Relaxed structures: I-42d CuGaSe2(110) on F-43m AlP(110)

1 cell of CuGaSe2(110) on 2 of AlP(110), with [1-11] along [1-1-2]; the film is strained by −1.0% and −2.3% in the plane and +1.3% along its normal. The learned potential PET-MAD placed the film on the substrate, for up to three pairs of terminations. DFT then relaxed up to 6 Å on each side of the interface, with the rest of the substrate held and the rest of the film rigid, and the same atoms of each slab alone.

The interface (20 Al, 12 Cu, 12 Ga, 20 P and 24 Se atoms), relaxed in r2SCAN+rVV10:
88
Lattice="3.8633 5.4636 0 -3.8633 5.4636 0 0 0 56" pbc="T T F"
P -0.005 1.223 7.056
P -0.005 6.686 7.056
Al -1.936 7.79 7.663
Al 1.927 7.79 7.663
Al -0.001 0.003 9.078
Al -0.001 5.466 9.078
P -1.934 4.099 9.172
P 1.93 4.099 9.172
P 0 1.342 11.071
P 0 6.806 11.071
Al -1.93 8.181 11.11
Al 1.933 8.181 11.11
Al 0 0 13.018
P -1.932 4.098 13.018
P 1.932 4.098 13.018
Al 0 5.464 13.018
P 0 1.366 14.949
Al -1.932 2.732 14.949
Al 1.932 2.732 14.949
P 0 6.83 14.949
Al 0 0 16.881
P -1.932 4.098 16.881
P 1.932 4.098 16.881
Al 0 5.464 16.881
P 0 1.366 18.813
Al -1.932 2.732 18.813
Al 1.932 2.732 18.813
P 0 6.83 18.813
P -1.931 4.099 20.749
P 1.933 4.097 20.736
Al 0.005 5.463 20.746
Al 3.86 5.463 20.742
P 0.016 1.368 22.671
Al 1.93 2.76 22.691
P -0.01 6.836 22.683
Al 1.938 8.172 22.663
Al 0.062 5.382 24.538
P 1.943 4.048 24.633
P -1.936 4.105 24.594
Al 3.805 5.42 24.56
Cu 1.89 2.757 26.433
Ga -1.843 2.726 26.472
Se 0.034 1.256 26.596
Se -0.018 6.789 26.576
Se -1.958 3.971 28.549
Se 1.965 3.958 28.529
Ga 0.011 5.337 28.565
Cu -0.005 10.847 28.559
Se -0.013 1.24 30.537
Ga -1.928 8.101 30.546
Cu 1.944 8.118 30.535
Se 0.032 6.704 30.552
Se -1.901 3.969 32.529
Cu 0.009 5.385 32.547
Ga 0.011 10.83 32.541
Se 1.922 3.974 32.554
Se -0.009 6.707 34.535
Cu -1.924 8.114 34.544
Ga 1.945 8.1 34.548
Se 0.031 1.236 34.56
Se 1.962 3.969 36.536
Ga 0.011 5.367 36.549
Se -1.941 3.974 36.561
Cu 0.008 10.848 36.555
Se -0.009 1.243 38.542
Se 0.031 6.7 38.567
Ga -1.918 8.1 38.555
Cu 1.94 8.114 38.551
Se -1.901 3.969 40.543
Se 1.922 3.974 40.568
Cu 0.009 5.385 40.562
Ga 0.011 10.83 40.556
Se -0.009 6.707 42.549
Se 0.031 1.236 42.574
Cu -1.924 8.114 42.558
Ga 1.945 8.1 42.562
Se 1.958 3.942 44.548
Se -1.923 3.98 44.597
Ga 0.038 5.374 44.556
Cu 0.002 10.838 44.564
Se -0.113 1.263 46.537
Se 0.074 6.759 46.525
Ga -1.969 8.03 46.563
Cu -1.954 2.928 46.791
Cu -0.058 4.936 47.962
Ga 0.144 10.327 48.003
Se 1.947 3.832 48.594
Se -1.87 3.913 48.963

The strained slab of I-42d CuGaSe2(110) alone (12 Cu, 12 Ga and 24 Se atoms), relaxed in r2SCAN+rVV10:
48
Lattice="3.8633 5.4636 0 -3.8633 5.4636 0 0 0 35.84" pbc="T T F"
Se 0.064 1.19 6.495
Se 0.019 6.585 6.881
Ga 2.086 7.604 7.479
Cu -1.995 7.668 7.504
Cu -0.028 0.197 8.658
Se -2.048 4.007 8.94
Se 2.007 4.029 8.943
Ga -0.034 5.313 8.911
Se 0.011 1.247 10.866
Se 0.034 6.677 10.926
Ga -1.89 8.108 10.918
Cu 1.938 8.107 10.905
Se -1.896 3.972 12.895
Se 1.927 3.976 12.92
Cu 0.014 5.388 12.914
Ga 0.016 10.833 12.908
Se 0.036 1.239 14.926
Se -0.004 6.71 14.901
Cu -1.919 8.117 14.91
Ga 1.95 8.102 14.914
Se -1.936 3.976 16.927
Se 1.967 3.972 16.902
Ga 0.016 5.37 16.915
Cu 0.014 10.851 16.921
Se -0.004 1.246 18.909
Se 0.036 6.702 18.933
Ga -1.913 8.102 18.921
Cu 1.945 8.117 18.917
Se -1.896 3.972 20.909
Se 1.927 3.976 20.935
Cu 0.014 5.388 20.928
Ga 0.016 10.833 20.922
Se 0.036 1.239 22.94
Se -0.004 6.71 22.916
Cu -1.919 8.117 22.924
Ga 1.95 8.102 22.928
Se 1.963 3.944 24.915
Ga 0.044 5.377 24.923
Cu 0.007 10.84 24.93
Se -1.918 3.983 24.963
Se -0.108 1.266 26.903
Se 0.079 6.762 26.892
Ga -1.964 8.033 26.929
Cu -1.949 2.93 27.158
Cu -0.053 4.938 28.328
Ga 0.149 10.33 28.369
Se 1.952 3.834 28.96
Se -1.865 3.915 29.33
